Relaxed point defects in HfSnO4 (P2/c)

Each is one defect in a periodic cell, named by the atoms that it adds and removes. Nearby atoms may have rearranged, and its site needn't be the most stable one. Unless it was free, the lattice is the bulk crystal's, which may come from another functional.

O in place of one Hf atom (Hf15O65Sn16, charge -6), loosely relaxed in r2SCAN:
96
Lattice="9.6582 -5.7394 0.1359 -9.6582 -5.7394 -0.1359 -0.0562 -5.7394 -10.4689" pbc="T T T"
O -1.254 -14.635 -10.25
O -1.435 -9.217 -10.234
O -1.293 -6.385 -10.16
O -5.946 -12.062 -10.148
O 3.628 -12.016 -10.079
O -6.227 -9.205 -10.115
O 3.533 -9.156 -10.115
O -1.169 -11.919 -10.001
Hf -4.88 -10.47 -9.262
Sn -2.417 -13.351 -9.226
Sn -2.429 -7.629 -9.164
Sn 2.393 -13.319 -9.095
Hf 4.759 -10.462 -9.088
Hf -0.094 -10.233 -9.083
Sn 2.406 -7.612 -9.128
O -3.785 -12.086 -8.375
O 5.739 -12.112 -8.396
O -3.494 -9.286 -8.368
O 1.085 -11.92 -8.343
O 1.578 -9.351 -8.329
O 6.145 -9.238 -8.229
O 1.212 -6.437 -8.13
O 1.175 -14.496 -7.98
O -0.77 -8.439 -7.984
O -5.935 -10.82 -7.52
O -6.04 -7.97 -7.515
O -1.428 -13.648 -7.447
O -1.117 -10.916 -7.419
O 3.611 -8.005 -7.421
O -1.192 -5.153 -7.372
O 3.802 -10.87 -7.319
O -2.507 -7.42 -6.83
Hf -0.2 -6.71 -6.774
Hf 0.089 -12.56 -6.71
Sn -7.343 -9.57 -6.692
Sn -2.367 -9.508 -6.626
Hf -4.584 -6.831 -6.611
Sn 2.452 -9.557 -6.515
Sn 7.263 -9.565 -6.491
Hf 4.833 -6.696 -6.479
O -3.676 -10.877 -5.781
O 1.13 -10.875 -5.708
O 1.301 -7.987 -5.664
O 1.045 -5.148 -5.664
O 5.938 -10.861 -5.585
O 6.132 -7.99 -5.58
O 1.285 -13.692 -5.542
O -3.946 -8.362 -5.202
O -1.049 -12.105 -4.921
O -6.315 -9.321 -4.921
O -1.32 -9.241 -4.879
O -5.883 -6.374 -4.917
O -1.321 -3.495 -4.86
O 3.529 -9.196 -4.786
O -1.062 -6.407 -4.772
O 3.76 -6.32 -4.78
Hf -4.737 -10.281 -4.107
Hf 0.044 -10.55 -3.986
Sn -2.414 -7.669 -3.956
Sn -7.253 -7.633 -4.045
Hf -0.01 -4.801 -3.954
Hf 4.812 -10.499 -3.902
Sn 2.369 -7.583 -3.946
Sn 7.286 -7.6 -3.879
O 1.086 -12.094 -3.083
O 1.331 -9.212 -3.081
O -3.723 -6.327 -3.104
O 6.134 -9.197 -3.019
O 1.098 -6.331 -2.969
O 5.933 -6.293 -3.048
O 1.294 -3.494 -3.007
O -3.451 -9.242 -2.925
O -1.069 -10.797 -2.271
O -6.148 -7.933 -2.336
O -1.292 -7.897 -2.275
O -5.894 -5.041 -2.309
O -1.322 -2.155 -2.285
O 3.515 -7.909 -2.207
O -1.128 -5.091 -2.23
O 3.777 -5.004 -2.225
Hf -4.823 -6.68 -1.402
Sn -2.435 -3.735 -1.429
Sn -2.32 -9.53 -1.27
Sn 2.404 -9.481 -1.295
Hf 4.854 -6.61 -1.313
Sn 2.393 -3.803 -1.295
Hf -0.056 -6.68 -1.195
Hf 0.019 -0.798 -1.155
O 1.238 -10.872 -0.592
O -3.539 -7.885 -0.466
O -3.767 -5.043 -0.536
O 1.399 -7.855 -0.421
O 6.069 -7.944 -0.377
O 1.038 -5.016 -0.411
O 5.916 -5.049 -0.363
O 1.311 -2.232 -0.362

O in place of one Hf atom (Hf15O65Sn16, charge +3, atomic moments summing to 2.5 μB), loosely relaxed in r2SCAN:
96
Lattice="9.6582 -5.7394 0.1359 -9.6582 -5.7394 -0.1359 -0.0562 -5.7394 -10.4689" pbc="T T T"
O -5.98 -12.106 -10.138
O -1.135 -12.101 -10.057
O -1.389 -9.273 -10.098
O -6.323 -9.237 -10.078
O -1 -14.884 -9.965
O 3.761 -12.043 -10.028
O 3.515 -9.241 -10.046
O -1.144 -6.456 -10.001
O -0.129 -15.63 -9.264
Sn 2.398 -13.228 -9.227
Hf -4.927 -10.484 -9.226
Hf -0.046 -10.474 -9.16
Sn -2.506 -7.711 -9.178
Sn -2.482 -13.24 -9.096
Hf 4.832 -10.469 -9.086
Sn 2.403 -7.706 -9.137
O 0.672 -14.917 -8.563
O 1.017 -6.45 -8.366
O 1.034 -12.128 -8.26
O -3.844 -12.044 -8.285
O -3.614 -9.243 -8.266
O 5.881 -12.106 -8.176
O 1.296 -9.275 -8.214
O 6.194 -9.213 -8.214
O -6.339 -8.031 -7.601
O -6.062 -10.883 -7.518
O -1.379 -8.016 -7.468
O -1.373 -13.701 -7.416
O -1.144 -10.871 -7.442
O 3.705 -10.89 -7.399
O 3.506 -8.021 -7.405
O -1.237 -5.158 -7.329
Sn -2.464 -9.587 -6.554
Hf -4.889 -6.76 -6.611
Hf -0.008 -6.809 -6.613
Hf -0.032 -12.423 -6.5
Sn -7.231 -9.583 -6.547
Sn 2.411 -9.595 -6.495
Sn 7.125 -9.526 -6.399
Hf 4.737 -6.72 -6.434
O 0.949 -5.067 -5.816
O -3.803 -10.858 -5.72
O -3.55 -7.991 -5.677
O 1.269 -13.768 -5.644
O 1.076 -10.864 -5.611
O 5.848 -10.89 -5.601
O 1.311 -7.984 -5.635
O 6.081 -7.962 -5.533
O -6.146 -9.198 -4.901
O -5.973 -6.368 -4.899
O -1.112 -12.093 -4.778
O -1.343 -9.27 -4.827
O 3.509 -9.229 -4.776
O -1.059 -6.405 -4.83
O -1.377 -3.501 -4.846
O 3.666 -6.304 -4.739
Hf -4.83 -10.466 -3.986
Sn -7.281 -7.646 -4.004
Sn -2.407 -7.649 -3.974
Hf -0.05 -4.767 -3.955
Hf 0.007 -10.493 -3.889
Hf 4.812 -10.522 -3.855
Sn 2.397 -7.651 -3.901
Sn 7.225 -7.662 -3.812
O -3.526 -9.205 -3.057
O -3.721 -6.372 -3.083
O 1.086 -6.346 -3.057
O 1.032 -12.144 -3.019
O 1.345 -9.234 -2.994
O 5.967 -6.311 -2.97
O 1.31 -3.529 -3.026
O 6.111 -9.236 -2.932
O -6.15 -7.988 -2.297
O -1.293 -8.03 -2.206
O 3.55 -7.955 -2.179
O -5.879 -5.144 -2.246
O -1.111 -5.129 -2.23
O -1.351 -2.268 -2.221
O -0.999 -10.842 -2.059
O 3.779 -5.115 -2.124
Sn -2.426 -9.584 -1.397
Hf -4.805 -6.766 -1.368
Sn 2.51 -9.516 -1.314
Hf -0.002 -6.689 -1.339
Hf 4.896 -6.71 -1.274
Sn -2.452 -3.865 -1.348
Sn 2.429 -3.854 -1.294
Hf -0.026 -1.107 -1.26
O 1.161 -10.893 -0.603
O -3.373 -8.023 -0.386
O 1.354 -7.95 -0.433
O -3.747 -5.15 -0.444
O 1.116 -5.137 -0.398
O 1.327 -2.299 -0.377
O 6.106 -8.03 -0.304
O 6.033 -5.144 -0.314

O in place of one Hf atom (Hf15O65Sn16, charge +1, atomic moments summing to 2.5 μB), loosely relaxed in r2SCAN:
96
Lattice="9.6582 -5.7394 0.1359 -9.6582 -5.7394 -0.1359 -0.0562 -5.7394 -10.4689" pbc="T T T"
O -5.898 -12.145 -10.116
O -1.136 -12.09 -10.052
O -6.308 -9.253 -10.094
O -1.402 -9.275 -10.104
O -1.289 -6.418 -10.093
O -1.022 -14.85 -9.988
O 3.704 -12.05 -10.028
O 3.5 -9.234 -10.035
O -0.117 -15.635 -9.232
Sn 2.354 -13.279 -9.233
Hf -4.898 -10.487 -9.242
Hf -0.05 -10.447 -9.161
Sn -2.497 -7.673 -9.189
Sn -2.44 -13.294 -9.099
Hf 4.807 -10.478 -9.077
Sn 2.398 -7.674 -9.132
O 0.749 -14.907 -8.51
O -3.793 -12.057 -8.292
O 1.03 -12.118 -8.269
O -3.597 -9.235 -8.283
O 5.798 -12.147 -8.202
O 1.307 -9.279 -8.212
O 6.195 -9.247 -8.208
O 1.179 -6.417 -8.241
O -6.359 -8.034 -7.595
O -5.99 -10.848 -7.51
O -1.322 -8.069 -7.512
O -1.384 -13.7 -7.384
O -1.135 -10.884 -7.444
O 3.682 -10.892 -7.385
O 3.549 -8.037 -7.403
O -1.358 -5.315 -7.136
Hf 0.08 -6.781 -6.71
Sn -2.442 -9.576 -6.58
Hf -4.911 -6.757 -6.616
Hf -0.024 -12.431 -6.511
Sn -7.233 -9.6 -6.55
Sn 2.403 -9.58 -6.493
Hf 4.763 -6.712 -6.456
Sn 7.133 -9.52 -6.389
O -3.773 -10.845 -5.71
O -3.538 -7.973 -5.71
O 1.06 -5.117 -5.698
O 1.267 -13.768 -5.621
O 1.074 -10.868 -5.613
O 5.821 -10.876 -5.606
O 1.302 -8.003 -5.62
O 6.081 -7.955 -5.516
O -6.129 -9.178 -4.902
O -5.982 -6.363 -4.886
O -1.104 -6.354 -4.901
O -1.09 -12.101 -4.777
O -1.351 -9.258 -4.831
O 3.507 -9.226 -4.773
O 3.685 -6.311 -4.752
O -1.377 -3.49 -4.831
Hf -4.834 -10.472 -3.984
Sn -7.287 -7.634 -3.984
Sn -2.41 -7.641 -3.996
Hf -0.029 -4.751 -3.964
Hf -0.01 -10.484 -3.882
Hf 4.809 -10.504 -3.856
Sn 2.394 -7.636 -3.911
Sn 7.231 -7.643 -3.802
O -3.543 -9.191 -3.06
O -3.721 -6.367 -3.104
O 1.051 -6.361 -3.07
O 1.065 -12.092 -2.951
O 1.343 -9.227 -3.019
O 5.939 -6.319 -2.962
O 1.317 -3.521 -3.026
O 6.117 -9.232 -2.942
O -6.161 -7.971 -2.274
O -1.096 -10.862 -2.162
O -1.302 -8.017 -2.239
O 3.545 -7.953 -2.195
O -5.862 -5.133 -2.245
O -1.11 -5.126 -2.234
O -1.337 -2.271 -2.231
O 3.739 -5.105 -2.14
Sn -2.423 -9.592 -1.388
Hf -4.786 -6.761 -1.369
Sn -2.442 -3.843 -1.354
Sn 2.49 -9.517 -1.325
Hf -0.02 -6.696 -1.33
Hf 4.866 -6.706 -1.257
Sn 2.404 -3.838 -1.271
Hf -0.122 -1.041 -1.144
O 1.32 -11.053 -0.716
O 1.358 -7.95 -0.472
O -3.727 -5.148 -0.467
O -3.362 -8.019 -0.396
O 1.1 -5.145 -0.402
O 6.065 -8.043 -0.311
O 5.951 -5.104 -0.336
O 1.281 -2.332 -0.341

O in place of one Hf atom (Hf15O65Sn16, charge -1, atomic moments summing to 0.9 μB), loosely relaxed in r2SCAN:
96
Lattice="9.6582 -5.7394 0.1359 -9.6582 -5.7394 -0.1359 -0.0562 -5.7394 -10.4689" pbc="T T T"
O -1.351 -14.773 -10.247
O -5.934 -12.119 -10.131
O -1.18 -12.033 -10.053
O -6.248 -9.257 -10.093
O -1.359 -9.135 -10.073
O 3.685 -12.129 -9.981
O 3.447 -9.269 -10.004
O -1.267 -6.211 -9.85
Sn -2.488 -13.367 -9.221
Hf -4.916 -10.523 -9.223
Sn 2.328 -13.405 -9.099
Hf 4.759 -10.531 -9.096
Hf -0.046 -10.442 -9.133
Sn -2.555 -7.737 -9.093
Sn 2.401 -7.658 -9.123
O 8.816 -10.821 -8.854
O -3.815 -12.124 -8.321
O 1.106 -11.965 -8.305
O -3.554 -9.325 -8.258
O 5.854 -12.125 -8.174
O 6.12 -9.275 -8.224
O 1.292 -9.236 -8.204
O 1.197 -6.456 -8.156
O 1.111 -14.526 -7.906
O -1.28 -5.283 -7.643
O -1.457 -13.698 -7.462
O -5.978 -10.859 -7.486
O -6.109 -7.995 -7.53
O -1.334 -8.046 -7.461
O -1.103 -10.911 -7.437
O 3.721 -10.884 -7.352
O 3.537 -8.048 -7.39
Hf 0.089 -12.633 -6.663
Sn -7.309 -9.548 -6.651
Hf -4.869 -6.75 -6.57
Hf 0.1 -6.793 -6.612
Sn -2.406 -9.644 -6.543
Sn 2.4 -9.609 -6.503
Sn 7.138 -9.493 -6.455
Hf 4.759 -6.724 -6.458
O -3.766 -10.884 -5.693
O 1.102 -10.927 -5.673
O -3.511 -8.008 -5.706
O 1.032 -5.13 -5.683
O 5.919 -10.849 -5.59
O -8.352 -7.987 -5.609
O 1.299 -8.041 -5.596
O 6.08 -7.974 -5.506
O -1.07 -12.147 -4.895
O -6.154 -9.244 -4.923
O -1.112 -6.35 -4.899
O -1.343 -3.516 -4.908
O -1.321 -9.269 -4.833
O 3.503 -9.244 -4.779
O -5.921 -6.363 -4.849
O 3.68 -6.37 -4.734
Hf 0.007 -10.57 -3.973
Hf -4.86 -10.502 -3.989
Sn -7.234 -7.669 -3.976
Sn -2.404 -7.636 -4.004
Sn 2.385 -7.683 -3.866
Hf -0.021 -4.779 -3.947
Hf 4.836 -10.465 -3.847
Sn 7.279 -7.624 -3.812
O -3.535 -9.223 -3.107
O -3.729 -6.351 -3.124
O 1.067 -12.143 -3.005
O 1.305 -9.271 -3.027
O 1.049 -6.385 -3.038
O 5.907 -6.362 -2.961
O 1.328 -3.551 -3
O 6.162 -9.211 -2.931
O -6.153 -7.981 -2.26
O -1.343 -7.946 -2.266
O -5.895 -5.078 -2.278
O -1.113 -10.86 -2.224
O 3.511 -7.997 -2.153
O -1.108 -5.1 -2.217
O -1.311 -2.19 -2.2
O 3.726 -5.118 -2.119
Sn -2.441 -9.557 -1.393
Hf -4.82 -6.68 -1.401
Hf -0.026 -6.726 -1.28
Sn -2.386 -3.778 -1.34
Sn 2.385 -3.836 -1.255
Sn 2.381 -9.563 -1.25
Hf 4.82 -6.722 -1.24
Hf 0.1 -0.843 -1.23
O 1.191 -10.921 -0.508
O -3.553 -7.964 -0.482
O -3.726 -5.072 -0.476
O 1.35 -7.923 -0.414
O 1.053 -5.102 -0.413
O 1.298 -2.263 -0.352
O 6.145 -7.957 -0.277
O 5.919 -5.111 -0.35

O in place of one Hf atom (Hf15O65Sn16, charge -3, atomic moments summing to 0.9 μB), loosely relaxed in r2SCAN:
96
Lattice="9.6582 -5.7394 0.1359 -9.6582 -5.7394 -0.1359 -0.0562 -5.7394 -10.4689" pbc="T T T"
O -5.932 -12.129 -10.129
O -6.242 -9.28 -10.077
O -1.402 -9.239 -10.085
O -1.338 -6.424 -10.141
O 3.713 -12.131 -9.976
O -1.204 -11.96 -9.997
O 3.438 -9.293 -10.006
Sn -2.432 -13.405 -9.234
Hf -4.875 -10.522 -9.235
Hf -0.031 -10.425 -9.171
Sn -2.494 -7.674 -9.193
Sn 2.351 -13.406 -9.095
Hf 4.801 -10.521 -9.113
Sn 2.397 -7.662 -9.14
O 8.87 -10.329 -8.424
O -3.792 -12.137 -8.333
O 1.123 -11.966 -8.312
O -3.535 -9.286 -8.307
O 5.868 -12.112 -8.183
O 6.164 -9.279 -8.22
O 1.299 -9.221 -8.198
O 1.24 -6.442 -8.137
O 1.132 -14.525 -7.9
O -5.955 -10.843 -7.488
O -6.105 -7.988 -7.521
O -1.332 -7.996 -7.485
O -1.464 -13.653 -7.424
O -1.071 -10.879 -7.444
O 3.728 -10.857 -7.369
O 3.554 -8.039 -7.395
O -1.195 -5.127 -7.342
Hf 0.094 -12.602 -6.667
Sn -7.307 -9.551 -6.631
Sn -2.402 -9.618 -6.601
Hf 0.095 -6.76 -6.632
Hf -4.871 -6.721 -6.594
Sn 2.4 -9.585 -6.504
Hf 4.776 -6.709 -6.471
Sn 7.146 -9.477 -6.399
O -3.768 -10.859 -5.713
O 1.11 -10.914 -5.681
O -3.531 -8.004 -5.746
O 5.886 -10.836 -5.574
O -8.349 -7.976 -5.626
O 1.298 -8.025 -5.592
O 1.071 -5.141 -5.622
O 6.079 -7.958 -5.491
O -1.075 -12.148 -4.909
O -1.339 -9.288 -4.88
O -6.16 -9.246 -4.904
O -5.935 -6.376 -4.861
O -1.122 -6.357 -4.905
O 3.488 -9.246 -4.771
O -1.34 -3.525 -4.839
O 3.686 -6.384 -4.739
Sn -2.433 -7.648 -4.061
Hf 0.007 -10.585 -3.963
Hf -4.858 -10.509 -3.992
Sn -7.273 -7.661 -3.962
Hf -0.038 -4.849 -3.887
Hf 4.81 -10.479 -3.837
Sn 2.361 -7.672 -3.849
Sn 7.302 -7.636 -3.798
O -3.554 -9.234 -3.107
O -3.759 -6.381 -3.138
O 1.041 -12.138 -3.036
O 1.304 -9.279 -3.019
O 1.013 -6.437 -2.977
O 5.912 -6.377 -2.968
O 1.317 -3.578 -3.003
O 6.151 -9.239 -2.945
O -1.355 -7.963 -2.415
O -1.132 -10.864 -2.263
O -6.182 -8.001 -2.254
O -5.906 -5.105 -2.271
O 3.526 -8.018 -2.164
O -1.14 -5.182 -2.181
O -1.302 -2.253 -2.221
O 3.714 -5.136 -2.133
Sn -2.4 -9.538 -1.394
Hf -4.827 -6.722 -1.402
Sn -2.396 -3.819 -1.352
Sn 2.356 -3.876 -1.255
Sn 2.383 -9.586 -1.242
Hf -0.145 -6.897 -1.178
Hf 4.829 -6.739 -1.246
Hf -0.004 -0.843 -1.125
O 1.209 -10.946 -0.513
O -3.605 -8.008 -0.459
O -3.738 -5.12 -0.497
O 1.419 -7.921 -0.411
O 1.044 -5.166 -0.423
O 5.925 -5.102 -0.375
O 6.066 -8.045 -0.315
O 1.275 -2.316 -0.336
O -1.159 -8.709 -0.037

O in place of one Hf atom (Hf15O65Sn16, charge -5, atomic moments summing to 0.9 μB), loosely relaxed in r2SCAN:
96
Lattice="9.6582 -5.7394 0.1359 -9.6582 -5.7394 -0.1359 -0.0562 -5.7394 -10.4689" pbc="T T T"
O -1.179 -14.502 -10.389
O -5.895 -12.079 -10.162
O -1.387 -9.192 -10.214
O -1.282 -6.349 -10.188
O 3.714 -12.069 -10.059
O -6.212 -9.226 -10.11
O 3.515 -9.226 -10.062
O -1.163 -11.913 -10.025
Hf -4.85 -10.476 -9.265
Sn -2.446 -7.609 -9.262
Sn -2.403 -13.357 -9.242
Hf -0.03 -10.293 -9.187
Sn 2.445 -7.613 -9.151
Sn 2.402 -13.338 -9.127
Hf 4.814 -10.508 -9.102
O -3.749 -12.077 -8.366
O 1.143 -11.914 -8.372
O -3.482 -9.249 -8.373
O 5.837 -12.132 -8.258
O 6.184 -9.253 -8.264
O 1.445 -9.244 -8.28
O 1.272 -6.387 -8.179
O 1.165 -14.476 -7.973
O -1.035 -8.214 -7.8
O -1.406 -13.669 -7.469
O -1.048 -10.917 -7.503
O -5.922 -10.807 -7.526
O -6.071 -7.967 -7.521
O 3.77 -10.856 -7.36
O 3.616 -7.997 -7.431
O -1.297 -5.268 -7.339
Hf -0.032 -6.619 -6.755
Hf 0.13 -12.582 -6.743
Sn -2.298 -9.588 -6.697
Sn -7.323 -9.545 -6.698
Sn 7.257 -9.571 -6.49
Sn 2.441 -9.541 -6.529
Hf -4.758 -6.777 -6.543
Hf 4.835 -6.689 -6.483
O -2.833 -7.605 -6.236
O -3.688 -10.81 -5.8
O 1.117 -10.86 -5.735
O 1.317 -7.969 -5.661
O 1.062 -5.11 -5.675
O 5.881 -10.813 -5.584
O 6.153 -7.965 -5.593
O 1.302 -13.68 -5.542
O -4.359 -8.284 -5.058
O -1.033 -12.113 -4.965
O -6.392 -9.367 -4.866
O -1.365 -9.302 -4.888
O -5.999 -6.276 -4.895
O -1.317 -3.512 -4.863
O 3.533 -9.161 -4.809
O -0.994 -6.4 -4.776
O 3.769 -6.32 -4.782
Hf -4.766 -10.302 -4.103
Sn -2.431 -7.65 -4.066
Hf 0.042 -10.548 -4.002
Sn -7.274 -7.637 -4.012
Hf 4.809 -10.443 -3.888
Sn 2.377 -7.585 -3.934
Sn 7.319 -7.597 -3.888
Hf -0.007 -4.814 -3.927
O 1.07 -12.093 -3.081
O 1.345 -9.224 -3.085
O -3.713 -6.311 -3.15
O 5.952 -6.294 -3.064
O -3.449 -9.237 -2.979
O 6.151 -9.176 -3.009
O 1.109 -6.344 -2.956
O 1.282 -3.49 -2.97
O -1.306 -7.912 -2.38
O -1.06 -10.809 -2.282
O -6.138 -7.941 -2.317
O -5.872 -5.045 -2.293
O -1.302 -2.171 -2.287
O 3.545 -7.934 -2.218
O -1.112 -5.118 -2.213
O 3.792 -5.025 -2.205
Hf -4.785 -6.679 -1.434
Sn -2.398 -3.752 -1.432
Sn -2.31 -9.52 -1.327
Sn 2.42 -9.504 -1.297
Hf 4.871 -6.628 -1.343
Sn 2.408 -3.824 -1.29
Hf -0.093 -6.795 -1.209
Hf 0.043 -0.803 -1.169
O 1.261 -10.892 -0.585
O -3.536 -7.912 -0.478
O -3.724 -5.051 -0.538
O 6.091 -7.96 -0.389
O 1.439 -7.87 -0.442
O 1.07 -5.077 -0.43
O 5.964 -5.069 -0.371
O 1.326 -2.258 -0.353

O in place of one Sn atom (Hf16O65Sn15, charge +2, atomic moments summing to 1.6 μB), loosely relaxed in r2SCAN:
96
Lattice="9.6582 -5.7394 0.1359 -9.6582 -5.7394 -0.1359 -0.0562 -5.7394 -10.4689" pbc="T T T"
O -1.398 -14.991 -10.084
O -5.964 -12.127 -10.115
O -6.252 -9.315 -10.134
O -1.408 -9.188 -10.139
O -1.177 -6.358 -10.072
O -1.081 -12.063 -10.004
O 3.454 -9.229 -10.037
O 3.283 -11.981 -9.83
Hf -0.066 -10.337 -9.262
Hf -0.035 -16.244 -9.201
Sn -2.42 -13.36 -9.194
Hf -4.895 -10.5 -9.195
Sn -2.507 -7.622 -9.198
O 2.371 -12.722 -9.135
Sn 2.367 -7.655 -9.128
Hf 4.798 -10.34 -8.996
O 1.475 -11.978 -8.44
O -3.75 -12.099 -8.32
O 5.815 -12.064 -8.25
O -3.524 -9.255 -8.31
O 1.04 -6.384 -8.277
O 1.317 -15.044 -8.25
O 1.279 -9.23 -8.218
O 6.142 -9.19 -8.119
O -1.268 -13.724 -7.496
O -5.954 -10.922 -7.481
O -1.006 -10.878 -7.503
O -1.353 -7.997 -7.506
O -1.112 -5.12 -7.455
O -5.957 -8.174 -7.429
O 3.522 -8.044 -7.429
O 3.708 -10.868 -7.332
Sn -7.288 -9.62 -6.674
Sn -2.407 -9.598 -6.605
Hf -4.78 -6.671 -6.576
Hf -0.031 -6.749 -6.554
Hf -0.039 -12.46 -6.48
Sn 2.381 -9.555 -6.484
Hf 4.812 -6.763 -6.476
Sn 7.275 -9.561 -6.427
O 1.341 -13.713 -5.691
O -3.735 -10.875 -5.711
O 1.072 -10.877 -5.659
O -3.514 -7.999 -5.703
O 1.055 -5.142 -5.654
O 5.938 -10.846 -5.567
O 1.299 -7.982 -5.607
O 6.161 -7.99 -5.557
O -1.109 -12.133 -4.851
O -6.177 -9.263 -4.937
O -1.329 -9.266 -4.867
O -5.93 -6.365 -4.896
O 3.492 -9.237 -4.758
O -1.122 -6.378 -4.829
O -1.303 -3.481 -4.85
O 3.736 -6.392 -4.737
Sn -7.259 -7.66 -4.057
Hf -4.859 -10.496 -4.024
Sn -2.435 -7.679 -3.962
Hf -0.009 -10.494 -3.898
Sn 2.389 -7.661 -3.865
Hf -0.016 -4.775 -3.938
Hf 4.803 -10.515 -3.849
Sn 7.221 -7.676 -3.825
O 1.051 -12.132 -3.051
O -3.539 -9.267 -3.058
O -3.748 -6.379 -3.096
O 1.312 -9.266 -2.987
O 1.06 -6.366 -3.028
O 1.299 -3.5 -3.03
O 6.091 -9.222 -2.938
O 5.893 -6.395 -2.934
O -6.17 -7.98 -2.315
O -5.924 -5.141 -2.269
O -1.134 -10.874 -2.212
O -1.355 -7.998 -2.221
O -1.148 -5.106 -2.219
O -1.373 -2.25 -2.231
O 3.443 -7.97 -2.091
O 3.717 -5.135 -2.128
Hf -4.838 -6.748 -1.369
Sn -2.488 -3.822 -1.361
Sn -2.462 -9.597 -1.32
Hf -0.088 -6.672 -1.347
Hf 4.824 -6.721 -1.3
Sn 2.408 -3.816 -1.303
Hf -0.024 -1.024 -1.313
Sn 2.419 -9.618 -1.244
O 1.086 -8.174 -0.484
O -3.755 -5.123 -0.467
O 1.082 -5.129 -0.455
O 1.082 -10.922 -0.442
O -3.515 -7.998 -0.418
O 1.264 -2.306 -0.357
O 6.058 -7.985 -0.291
O 5.799 -5.139 -0.285

O in place of one Sn atom (Hf16O65Sn15, charge -2, atomic moments summing to 1.8 μB), loosely relaxed in r2SCAN:
96
Lattice="9.6582 -5.7394 0.1359 -9.6582 -5.7394 -0.1359 -0.0562 -5.7394 -10.4689" pbc="T T T"
O -6.093 -9.291 -10.249
O -1.391 -14.963 -10.076
O -5.968 -12.103 -10.102
O 3.759 -11.948 -10.059
O -1.375 -9.187 -10.126
O -1.146 -6.361 -10.064
O -1.1 -12.09 -9.989
O 3.465 -9.19 -10.024
Hf -0.011 -16.18 -9.175
Sn -2.476 -13.393 -9.192
Hf -4.935 -10.406 -9.232
Hf -0.129 -10.392 -9.232
Sn -2.479 -7.604 -9.189
Hf 4.748 -10.531 -9.129
Sn 2.369 -7.653 -9.13
O 1.904 -12.989 -8.852
O -3.757 -12.093 -8.33
O 1.173 -12.129 -8.262
O 1.281 -9.296 -8.256
O -3.49 -9.239 -8.328
O 1.035 -6.398 -8.277
O 5.891 -12.072 -8.181
O 6.101 -9.215 -8.158
O 1.162 -15.082 -8.111
O -1.349 -13.705 -7.458
O -5.969 -10.899 -7.505
O -1.316 -8.001 -7.494
O -1.059 -10.883 -7.447
O 3.686 -10.857 -7.354
O 3.456 -7.988 -7.401
O -1.159 -5.139 -7.448
O -6.032 -8.109 -7.343
Sn -7.267 -9.545 -6.676
Sn -2.424 -9.563 -6.593
Hf -4.9 -6.75 -6.633
Hf -0.034 -6.685 -6.553
Sn 2.374 -9.569 -6.51
Sn 7.187 -9.583 -6.453
Hf 4.801 -6.721 -6.518
Hf -0.126 -12.515 -6.403
O -3.751 -10.851 -5.738
O 1.043 -10.887 -5.676
O -3.505 -7.975 -5.701
O 1.271 -13.707 -5.588
O 1.28 -7.985 -5.634
O 6.12 -7.972 -5.558
O 1.064 -5.116 -5.631
O 5.9 -10.845 -5.543
O -1.324 -9.249 -4.86
O -5.958 -6.373 -4.867
O -1.339 -3.469 -4.864
O -1.161 -12.104 -4.79
O -6.218 -9.293 -4.849
O 3.488 -9.238 -4.805
O -1.12 -6.355 -4.82
O 3.726 -6.377 -4.771
Hf -4.841 -10.519 -3.993
Sn -7.254 -7.677 -4.01
Sn -2.449 -7.645 -3.974
Hf 0.01 -10.467 -3.906
Hf 4.778 -10.515 -3.864
Sn 2.397 -7.648 -3.903
Hf -0.029 -4.749 -3.917
Sn 7.165 -7.668 -3.803
O 1.35 -9.272 -3.062
O -3.525 -9.237 -3.09
O -3.768 -6.364 -3.096
O 1.057 -12.119 -3.049
O 1.068 -6.357 -3.045
O 5.897 -6.351 -2.964
O 1.275 -3.492 -2.966
O 6.096 -9.243 -2.941
O -6.171 -7.965 -2.272
O -1.345 -7.967 -2.261
O -5.95 -5.114 -2.271
O -1.081 -10.834 -2.208
O 3.494 -7.963 -2.199
O -1.135 -5.086 -2.217
O 3.715 -5.101 -2.153
O -1.351 -2.228 -2.241
Sn -2.415 -9.542 -1.353
Hf -4.845 -6.687 -1.353
Sn -2.462 -3.813 -1.364
Hf 0.014 -6.749 -1.293
Sn 2.416 -3.832 -1.259
Hf -0.01 -0.978 -1.299
Sn 2.417 -9.512 -1.216
Hf 4.765 -6.727 -1.176
O 1.131 -8.105 -0.571
O -3.501 -7.951 -0.469
O -3.71 -5.129 -0.468
O 1.106 -10.9 -0.422
O 1.074 -5.106 -0.396
O 5.967 -5.093 -0.363
O 1.287 -2.265 -0.368
O 6.159 -7.971 -0.314
